Relaxed crystal structures

Na2YIO6 (P21/c), relaxed in r2SCAN:
{"group": "P2_1/c", "cell": {"a": 5.559, "b": 5.669, "c": 9.679, "beta": 124.87}, "sites": [["Na", "4e", 0.2582, 0.0385, 0.7493], ["Y", "2a", 0, 0, 0], ["I", "2d", 0.5, 0, 0.5], ["O", "4e", 0.1842, 0.0295, 0.2741], ["O", "4e", 0.2722, 0.6846, 0.0437], ["O", "4e", 0.3725, 0.2289, 0.0505]]}

YCuZr2O6 (R-3m), relaxed in r2SCAN:
{"group": "R-3m", "cell": {"a": 3.565, "c": 35.258}, "sites": [["Y", "3a", 0, 0, 0], ["Cu", "3b", 0, 0, 0.5], ["Zr", "6c", 0, 0, 0.2477], ["O", "6c", 0, 0, 0.3057], ["O", "6c", 0, 0, 0.0715], ["O", "6c", 0, 0, 0.4488]]}

YCuTh2O5Se (P4/nmm), relaxed in r2SCAN:
{"group": "P4/nmm", "origin": 2, "cell": {"a": 3.937, "c": 19.842}, "sites": [["Th", "2c", 0.25, 0.25, 0.0709], ["Th", "2c", 0.25, 0.25, 0.7873], ["Y", "2c", 0.25, 0.25, 0.3392], ["Se", "2c", 0.25, 0.25, 0.5782], ["Cu", "2b", 0.75, 0.25, 0.5], ["O", "2a", 0.75, 0.25, 0], ["O", "4f", 0.75, 0.25, 0.1418], ["O", "4f", 0.75, 0.25, 0.2831]]}

Y2CuPaO6 (R-3m), relaxed in r2SCAN:
{"group": "R-3m", "cell": {"a": 3.764, "c": 34.817}, "sites": [["Pa", "3a", 0, 0, 0], ["Cu", "3b", 0, 0, 0.5], ["Y", "6c", 0, 0, 0.2445], ["O", "6c", 0, 0, 0.3134], ["O", "6c", 0, 0, 0.0629], ["O", "6c", 0, 0, 0.4483]]}

La2Y2O5Se (P-3m1), relaxed in r2SCAN:
{"group": "P-3m1", "cell": {"a": 3.884, "c": 12.956}, "sites": [["O", "1a", 0, 0, 0], ["La", "2d", "1/3", "2/3", 0.1184], ["O", "2d", "1/3", "2/3", 0.3057], ["O", "2d", "1/3", "2/3", 0.828], ["Y", "2d", "1/3", "2/3", 0.6519], ["Se", "1b", 0, 0, 0.5]]}

Y4O5Se (P-3m1), relaxed in r2SCAN:
{"group": "P-3m1", "cell": {"a": 3.75, "c": 12.593}, "sites": [["O", "1a", 0, 0, 0], ["Y", "2d", "1/3", "2/3", 0.1124], ["O", "2d", "1/3", "2/3", 0.2944], ["O", "2d", "1/3", "2/3", 0.8423], ["Y", "2d", "1/3", "2/3", 0.6592], ["Se", "1b", 0, 0, 0.5]]}

YCuTh2O5S (P4/nmm), relaxed in r2SCAN:
{"group": "P4/nmm", "origin": 2, "cell": {"a": 3.922, "c": 19.401}, "sites": [["Th", "2c", 0.25, 0.25, 0.0726], ["Th", "2c", 0.25, 0.25, 0.7819], ["Y", "2c", 0.25, 0.25, 0.3477], ["S", "2c", 0.25, 0.25, 0.5716], ["Cu", "2b", 0.75, 0.25, 0.5], ["O", "2a", 0.75, 0.25, 0], ["O", "4f", 0.75, 0.25, 0.1453], ["O", "4f", 0.75, 0.25, 0.2903]]}

La3YO5Te (P3m1), relaxed in r2SCAN:
{"group": "P3m1", "cell": {"a": 3.985, "c": 13.474}, "sites": [["O", "1a", 0, 0, 0], ["La", "1b", "1/3", "2/3", 0.1097], ["O", "1c", "2/3", "1/3", 0.1583], ["O", "1b", "1/3", "2/3", 0.2864], ["Y", "1c", "2/3", "1/3", 0.3252], ["Te", "1a", 0, 0, 0.4863], ["La", "1b", "1/3", "2/3", 0.6608], ["O", "1c", "2/3", "1/3", 0.7088], ["O", "1b", "1/3", "2/3", 0.8427], ["La", "1c", "2/3", "1/3", 0.89]]}
